Relaxed structures from a DFT study of Ti on Si's site at the 90° Shockley partial in Si (Fd-3m)

They can include metastable forms and reference structures, such as a clean host or a free molecule. Learned potentials proposed many of the starting structures, and made any amorphous part.

The defect in the dipole's cell (Si575Ti), relaxed in r2SCAN:
576
Lattice="18.8602 -18.9094 0.0129 21.0645 18.9094 -0.0214 0 0 15.3992" pbc="T T T"
Si 19.631 -16.151 0.013
Si 21.82 -15.348 0.017
Si 15.052 -13.016 0.009
Si 21.734 -12.991 0.013
Si 17.277 -12.213 0.014
Si 23.92 -12.161 0.012
Si 10.545 -9.871 0.016
Si 17.257 -9.846 0.012
Si 23.901 -9.818 0.01
Si 19.485 -9.057 0.012
Si 19.523 -6.696 0.013
Si 26.137 -6.694 0.005
Si 8.259 -5.882 0.009
Si 15.072 -5.9 0.006
Si 21.753 -5.903 0.011
Si 28.35 -5.931 0.027
Si 28.408 -3.586 0.048
Si 15.174 -3.533 0.006
Si 21.866 -3.546 0.012
Si 3.676 -2.756 0.016
Si 17.45 -2.76 0.008
Si 24.102 -2.752 0.006
Si 17.75 -0.411 0.017
Si 1.073 0.396 0.02
Si 19.992 0.394 0.002
Si 20.263 2.745 0.011
Si 26.996 2.705 -0.005
Si 33.968 2.669 -0.002
Si 7.336 2.79 0.001
Si 13.744 2.89 0.018
Si 29.303 3.435 0.04
Si 22.511 3.543 0.013
Si 36.186 3.524 -0.006
Si 15.954 3.599 0.009
Si 29.347 5.834 0.03
Si 16.016 5.934 0.009
Si 22.617 5.902 0.008
Si 31.598 6.633 0
Si 18.226 6.704 0.004
Si 24.86 6.682 0.012
Si 24.891 9.048 0.004
Si 11.642 9.059 -0.011
Si 18.249 9.05 0.002
Si 13.849 9.817 0.022
Si 20.455 9.847 -0.002
Si 27.126 9.833 0.013
Si 13.828 12.15 0.049
Si 20.421 12.203 -0.008
Si 27.102 12.208 -0.001
Si 22.629 12.996 -0.008
Si 22.533 15.354 -0.013
Si 30.595 -2.766 0.08
Si 3.34 -0.397 0.076
Si 7.627 0.427 0.071
Si 13.352 0.608 0.266
Si 31.304 -0.582 0.872
Si 11.137 0.613 1.257
Si 11.723 -3.425 1.806
Si 33.472 -0.629 1.758
Si 10.576 2.864 1.761
Si 16.305 -16.152 1.928
Si 18.509 -15.35 1.937
Si 18.414 -12.993 1.935
Si 25.021 -12.959 1.923
Si 13.89 -12.262 1.935
Si 20.623 -12.201 1.935
Si 13.891 -9.868 1.928
Si 20.596 -9.844 1.933
Si 27.189 -9.818 1.907
Si 16.131 -9.066 1.939
Si 29.408 -9.096 1.926
Si 9.43 -9.041 1.942
Si 22.805 -9.044 1.936
Si 29.408 -6.776 1.934
Si 16.17 -6.689 1.942
Si 22.838 -6.693 1.936
Si 9.436 -6.636 1.929
Si 18.418 -5.91 1.939
Si 25.054 -5.91 1.929
Si 11.689 -5.825 1.869
Si 25.147 -3.558 1.935
Si 4.832 -3.531 1.945
Si 18.527 -3.547 1.944
Si 33.781 -2.932 1.934
Si 20.78 -2.754 1.936
Si 14.063 -2.704 1.91
Si 21.043 -0.401 1.933
Si 27.615 -0.429 1.926
Si 23.305 0.396 1.902
Si 37.671 0.395 1.873
Si 16.97 2.748 1.938
Si 23.612 2.745 1.934
Si 4.069 2.762 1.931
Si 32.719 3.37 1.926
Si 19.195 3.541 1.938
Si 25.9 3.502 1.938
Si 6.222 3.608 1.904
Si 12.711 3.725 1.923
Si 32.714 5.79 1.92
Si 19.298 5.896 1.93
Si 25.98 5.877 1.933
Si 12.734 6.032 1.93
Si 14.95 6.73 1.933
Si 21.521 6.696 1.931
Si 8.34 6.768 1.862
Si 28.262 9.038 1.939
Si 14.955 9.057 1.939
Si 21.555 9.056 1.925
Si 17.153 9.841 1.924
Si 23.779 9.848 1.926
Si 17.119 12.185 1.917
Si 23.754 12.213 1.921
Si 19.308 12.989 1.915
Si 25.977 13.012 1.923
Si 19.207 15.34 1.901
Si 21.391 16.145 1.906
Si 21.054 18.502 1.903
Si 31.59 -5.978 1.993
Si 31.574 -3.634 2.035
Si 27.363 -2.785 1.966
Si 7.057 -2.705 1.955
Si 14.535 -0.376 2.012
Si 4.472 0.415 1.996
Si 16.756 0.395 1.965
Si 30.371 2.637 2.026
Si 28.24 6.64 1.964
Si 6.786 -0.339 2.106
Si 29.811 0.326 2.386
Si 11.237 -0.343 3.466
Si 34.34 0.355 3.724
Si 9.464 3.681 3.695
Si 26.089 -9.072 3.84
Si 12.777 -9.033 3.846
Si 12.795 -6.632 3.825
Si 10.662 -2.649 3.755
Si 24.305 -0.404 3.849
Si 36.616 -0.416 3.795
Si 1.082 0.403 3.831
Si 26.526 0.369 3.821
Si 33.99 2.711 3.826
Si 13.685 2.778 3.829
Si 36.211 3.536 3.831
Si 9.447 6.006 3.764
Si 18.24 9.031 3.845
Si 24.907 9.066 3.849
Si 20.445 9.837 3.848
Si 20.414 12.193 3.84
Si 27.144 12.26 3.845
Si 22.619 12.988 3.841
Si 22.517 15.345 3.832
Si 18.119 16.14 3.834
Si 19.635 -16.147 3.863
Si 21.823 -15.344 3.867
Si 15.064 -13.009 3.856
Si 21.728 -12.994 3.861
Si 17.287 -12.213 3.86
Si 23.921 -12.196 3.857
Si 10.547 -9.87 3.861
Si 23.889 -9.853 3.857
Si 17.263 -9.849 3.859
Si 19.489 -9.061 3.859
Si 19.525 -6.701 3.859
Si 26.096 -6.744 3.853
Si 28.31 -6.042 3.854
Si 15.058 -5.872 3.865
Si 21.75 -5.906 3.86
Si 8.323 -5.801 3.863
Si 28.335 -3.734 3.868
Si 21.856 -3.551 3.859
Si 34.838 -3.639 3.882
Si 15.134 -3.495 3.872
Si 8.31 -3.386 3.853
Si 3.652 -2.762 3.858
Si 24.082 -2.759 3.857
Si 17.43 -2.746 3.871
Si 3.319 -0.403 3.861
Si 17.727 -0.397 3.931
Si 13.436 0.421 3.905
Si 19.996 0.394 3.891
Si 20.27 2.746 3.863
Si 26.985 2.702 3.89
Si 7.289 2.892 3.856
Si 15.904 3.543 3.858
Si 22.518 3.543 3.858
Si 29.352 5.828 3.912
Si 15.995 5.893 3.854
Si 22.625 5.907 3.854
Si 31.606 6.634 3.852
Si 18.209 6.681 3.852
Si 24.869 6.691 3.853
Si 11.641 6.768 3.851
Si 11.639 9.088 3.856
Si 13.855 9.819 3.862
Si 27.146 9.869 3.854
Si 13.841 12.146 3.88
Si 16.03 12.935 3.86
Si 30.467 -2.863 3.995
Si 29.319 3.43 3.972
Si 7.697 0.602 4.123
Si 29.885 -0.63 4.57
Si 9.902 0.605 5.123
Si 27.692 -0.616 5.579
Si 10.441 2.849 5.628
Si 11.714 -3.434 5.74
Si 33.449 -0.438 5.706
Si 37.722 0.401 5.715
Si 8.352 6.744 5.715
Si 21.115 18.51 5.748
Si 16.298 -16.153 5.785
Si 18.504 -15.356 5.791
Si 18.41 -12.997 5.789
Si 25.017 -12.947 5.797
Si 13.941 -12.205 5.782
Si 20.619 -12.209 5.789
Si 20.587 -9.853 5.788
Si 13.916 -9.829 5.77
Si 27.193 -9.832 5.76
Si 22.795 -9.062 5.782
Si 29.4 -9.071 5.792
Si 9.429 -9.045 5.787
Si 16.152 -9.048 5.782
Si 16.186 -6.681 5.78
Si 22.819 -6.716 5.786
Si 29.401 -6.75 5.798
Si 9.435 -6.643 5.785
Si 31.609 -6.017 5.82
Si 18.431 -5.906 5.785
Si 25.03 -5.947 5.779
Si 11.684 -5.832 5.764
Si 31.59 -3.695 5.85
Si 25.092 -3.612 5.786
Si 4.813 -3.544 5.777
Si 18.541 -3.548 5.786
Si 27.299 -2.903 5.775
Si 20.792 -2.752 5.788
Si 33.715 -2.805 5.769
Si 7.025 -2.706 5.769
Si 14.025 -2.698 5.821
Si 21.077 -0.403 5.806
Si 4.301 0.406 5.82
Si 23.316 0.404 5.796
Si 16.955 2.744 5.788
Si 4.069 2.771 5.782
Si 23.601 2.754 5.79
Si 19.188 3.535 5.784
Si 25.872 3.53 5.791
Si 32.862 3.513 5.783
Si 6.228 3.627 5.8
Si 12.656 3.579 5.755
Si 12.701 5.924 5.762
Si 19.294 5.894 5.779
Si 25.97 5.897 5.785
Si 32.784 5.886 5.773
Si 14.916 6.683 5.775
Si 21.519 6.689 5.778
Si 28.224 6.674 5.803
Si 14.941 9.02 5.778
Si 21.553 9.05 5.773
Si 28.255 9.059 5.784
Si 17.149 9.801 5.773
Si 23.776 9.84 5.773
Si 17.132 12.14 5.768
Si 23.747 12.205 5.766
Si 19.311 12.982 5.766
Si 25.967 13.003 5.766
Si 19.228 15.339 5.758
Si 21.41 16.147 5.763
Si 6.515 -0.373 5.882
Si 16.6 0.402 5.858
Si 30.638 2.688 5.875
Si 14.274 -0.337 5.953
Si 31.273 0.382 6.114
Si 9.809 -0.374 7.31
Si 10.41 -2.681 7.596
Si 26.786 0.337 7.591
Si 34.523 0.367 7.609
Si 9.46 3.672 7.588
Si 9.438 5.994 7.642
Si 19.63 -16.15 7.721
Si 21.82 -15.35 7.72
Si 15.069 -12.997 7.714
Si 21.733 -12.992 7.715
Si 17.29 -12.203 7.717
Si 23.918 -12.164 7.714
Si 10.55 -9.86 7.715
Si 17.263 -9.838 7.714
Si 23.898 -9.822 7.71
Si 12.787 -9.051 7.697
Si 19.489 -9.053 7.714
Si 26.106 -9.042 7.687
Si 12.818 -6.665 7.676
Si 19.525 -6.692 7.715
Si 26.131 -6.702 7.702
Si 8.259 -5.88 7.708
Si 15.076 -5.896 7.708
Si 21.754 -5.901 7.714
Si 28.345 -5.941 7.721
Si 28.394 -3.598 7.725
Si 34.828 -3.646 7.663
Si 8.184 -3.507 7.697
Si 15.177 -3.53 7.709
Si 21.864 -3.542 7.718
Si 3.677 -2.755 7.72
Si 17.454 -2.757 7.713
Si 24.1 -2.751 7.711
Si 17.759 -0.409 7.726
Si 24.467 -0.408 7.67
Si 36.729 -0.414 7.659
Si 1.071 0.396 7.743
Si 20.005 0.394 7.719
Si 20.263 2.745 7.713
Si 27.025 2.701 7.678
Si 34.014 2.703 7.711
Si 7.333 2.789 7.701
Si 13.742 2.89 7.718
Si 29.332 3.446 7.73
Si 22.509 3.543 7.714
Si 36.222 3.546 7.703
Si 15.952 3.6 7.708
Si 29.359 5.844 7.711
Si 16.014 5.936 7.706
Si 22.615 5.902 7.707
Si 31.61 6.648 7.696
Si 11.642 6.736 7.683
Si 18.225 6.703 7.706
Si 24.857 6.683 7.709
Si 18.249 9.048 7.704
Si 11.642 9.058 7.689
Si 24.889 9.051 7.702
Si 13.858 9.793 7.704
Si 20.455 9.847 7.699
Si 27.121 9.844 7.705
Si 13.847 12.116 7.716
Si 20.422 12.203 7.695
Si 27.099 12.216 7.695
Si 16.031 12.927 7.677
Si 22.629 12.997 7.695
Si 22.535 15.355 7.693
Si 18.116 16.131 7.676
Si 30.61 -2.879 7.804
Si 3.339 -0.397 7.788
Si 7.622 0.427 7.77
Si 13.35 0.608 7.966
Si 31.192 -0.637 8.241
Si 11.134 0.613 8.955
Si 33.341 -0.623 9.358
Si 11.723 -3.423 9.506
Si 10.575 2.864 9.46
Si 16.305 -16.155 9.647
Si 18.509 -15.35 9.646
Si 18.414 -12.993 9.641
Si 25.02 -12.961 9.624
Si 13.895 -12.255 9.637
Si 20.623 -12.2 9.639
Si 13.894 -9.862 9.63
Si 20.598 -9.843 9.636
Si 27.185 -9.823 9.608
Si 16.134 -9.063 9.641
Si 29.401 -9.1 9.628
Si 9.431 -9.036 9.64
Si 22.807 -9.042 9.637
Si 29.403 -6.779 9.633
Si 16.173 -6.686 9.644
Si 22.843 -6.69 9.637
Si 9.436 -6.633 9.628
Si 18.423 -5.907 9.642
Si 25.06 -5.906 9.629
Si 11.69 -5.822 9.569
Si 25.158 -3.553 9.636
Si 4.832 -3.532 9.648
Si 18.533 -3.543 9.649
Si 33.772 -2.914 9.601
Si 14.062 -2.702 9.611
Si 20.789 -2.75 9.644
Si 21.087 -0.4 9.642
Si 27.659 -0.432 9.633
Si 23.374 0.389 9.614
Si 37.665 0.391 9.635
Si 23.623 2.743 9.627
Si 4.069 2.761 9.635
Si 16.968 2.753 9.639
Si 32.735 3.389 9.628
Si 19.195 3.542 9.639
Si 25.907 3.499 9.62
Si 6.221 3.606 9.606
Si 12.71 3.725 9.622
Si 32.72 5.804 9.619
Si 19.297 5.896 9.632
Si 25.984 5.877 9.622
Si 12.733 6.032 9.63
Si 14.949 6.73 9.633
Si 21.52 6.696 9.631
Si 28.236 6.663 9.636
Si 8.338 6.764 9.563
Si 14.956 9.055 9.638
Si 21.555 9.056 9.627
Si 28.259 9.053 9.624
Si 17.153 9.84 9.626
Si 23.779 9.848 9.626
Si 17.118 12.182 9.623
Si 23.754 12.213 9.622
Si 19.307 12.987 9.619
Si 25.977 13.012 9.625
Si 19.207 15.338 9.611
Si 21.391 16.144 9.615
Si 21.052 18.5 9.636
Si 31.617 -6.085 9.673
Si 31.63 -3.782 9.678
Si 27.379 -2.784 9.654
Si 7.057 -2.705 9.656
Si 14.534 -0.375 9.713
Si 4.475 0.414 9.703
Si 16.754 0.398 9.667
Si 30.389 2.677 9.711
Si 6.788 -0.339 9.808
Si 29.887 0.352 9.846
Si 11.235 -0.343 11.165
Si 9.465 3.68 11.396
Si 26.097 -9.06 11.541
Si 12.776 -9.031 11.546
Si 12.795 -6.631 11.525
Si 10.661 -2.649 11.455
Si 36.493 -0.43 11.505
Si 34.129 0.276 11.46
Si 1.09 0.403 11.546
Si 33.945 2.662 11.539
Si 13.685 2.779 11.529
Si 36.175 3.509 11.538
Si 9.447 6.004 11.465
Si 31.602 6.638 11.549
Si 24.873 6.688 11.547
Si 18.238 9.032 11.548
Si 24.909 9.063 11.546
Si 20.412 12.192 11.544
Si 27.145 12.256 11.545
Si 22.618 12.985 11.544
Si 22.515 15.341 11.538
Si 18.098 16.143 11.534
Si 19.638 -16.147 11.569
Si 21.825 -15.342 11.57
Si 15.046 -13.029 11.559
Si 21.731 -12.99 11.563
Si 17.274 -12.224 11.562
Si 23.925 -12.19 11.559
Si 10.548 -9.868 11.561
Si 17.259 -9.856 11.56
Si 23.896 -9.844 11.558
Si 19.487 -9.063 11.56
Si 19.531 -6.701 11.561
Si 26.112 -6.727 11.554
Si 28.327 -6.008 11.559
Si 15.058 -5.871 11.565
Si 21.759 -5.9 11.562
Si 8.323 -5.802 11.563
Si 28.362 -3.685 11.569
Si 34.811 -3.621 11.572
Si 15.134 -3.494 11.572
Si 21.876 -3.543 11.563
Si 8.311 -3.387 11.554
Si 30.57 -2.988 11.602
Si 3.651 -2.765 11.562
Si 17.429 -2.745 11.571
Si 24.111 -2.747 11.563
Si 3.325 -0.406 11.569
Si 17.732 -0.396 11.627
Si 24.404 -0.398 11.572
Si 13.433 0.422 11.604
Si 20.006 0.394 11.583
Si 26.666 0.372 11.585
Si 20.275 2.746 11.56
Si 26.986 2.724 11.578
Si 7.291 2.891 11.557
Si 15.902 3.549 11.56
Si 22.525 3.541 11.552
Si 29.279 3.497 11.625
Si 15.993 5.9 11.559
Si 22.628 5.905 11.551
Si 29.338 5.872 11.579
Si 18.208 6.683 11.554
Si 11.64 6.767 11.552
Si 11.637 9.086 11.558
Si 13.858 9.803 11.572
Si 20.444 9.836 11.551
Si 27.148 9.864 11.553
Si 13.844 12.123 11.598
Si 16.019 12.947 11.556
Si 7.702 0.602 11.823
Si 30.449 -0.684 11.876
Si 9.906 0.605 12.825
Si 10.443 2.849 13.329
Si 11.713 -3.435 13.44
Si 27.891 -0.526 13.401
Si 33.028 -0.493 13.436
Si 37.671 0.386 13.393
Si 8.352 6.744 13.414
Si 21.083 18.506 13.438
Si 16.282 -16.164 13.482
Si 18.492 -15.36 13.489
Si 18.406 -13.001 13.489
Si 25.019 -12.946 13.496
Si 13.912 -12.231 13.481
Si 20.617 -12.206 13.488
Si 13.904 -9.848 13.469
Si 20.593 -9.848 13.487
Si 27.192 -9.833 13.461
Si 16.142 -9.059 13.482
Si 29.395 -9.072 13.492
Si 9.428 -9.048 13.488
Si 22.803 -9.049 13.482
Si 29.394 -6.752 13.502
Si 16.181 -6.689 13.479
Si 22.84 -6.698 13.486
Si 9.434 -6.646 13.485
Si 31.598 -6.027 13.535
Si 18.428 -5.911 13.483
Si 25.056 -5.914 13.48
Si 11.683 -5.833 13.463
Si 18.541 -3.551 13.482
Si 25.155 -3.569 13.485
Si 4.816 -3.549 13.477
Si 20.794 -2.753 13.484
Si 27.376 -2.819 13.496
Si 33.691 -2.788 13.466
Si 7.026 -2.708 13.469
Si 14.023 -2.698 13.52
Si 21.083 -0.404 13.496
Si 4.313 0.407 13.519
Si 23.327 0.402 13.484
Si 16.956 2.745 13.487
Si 30.502 2.695 13.5
Si 4.073 2.771 13.481
Si 23.602 2.754 13.487
Si 19.191 3.535 13.481
Si 25.871 3.534 13.49
Si 32.783 3.454 13.48
Si 6.23 3.628 13.5
Si 12.657 3.579 13.456
Si 32.75 5.843 13.472
Si 12.701 5.924 13.462
Si 19.296 5.894 13.478
Si 25.969 5.899 13.484
Si 14.915 6.688 13.484
Si 21.522 6.688 13.476
Si 28.225 6.668 13.506
Si 14.937 9.027 13.496
Si 21.555 9.048 13.473
Si 28.256 9.053 13.486
Si 17.144 9.808 13.473
Si 23.779 9.836 13.472
Si 17.121 12.149 13.466
Si 23.749 12.2 13.466
Si 19.303 12.984 13.467
Si 25.97 12.997 13.468
Si 19.209 15.341 13.458
Si 21.396 16.145 13.461
Si 31.591 -3.711 13.564
Si 6.523 -0.374 13.582
Si 14.271 -0.337 13.649
Si 16.596 0.403 13.55
Ti 30.409 0.211 14.097
Si 9.813 -0.374 15.011
Si 34.383 0.321 15.229
Si 10.41 -2.682 15.297
Si 36.641 -0.413 15.319
Si 26.724 0.346 15.316
Si 9.462 3.673 15.288
Si 9.439 5.996 15.341
Si 12.781 -9.058 15.396
Si 26.108 -9.035 15.386
Si 12.815 -6.671 15.374
Si 34.805 -3.639 15.363
Si 8.185 -3.509 15.397
Si 24.424 -0.407 15.382
Si 11.644 6.737 15.382
Si 16.019 12.936 15.377
Si 18.095 16.139 15.375
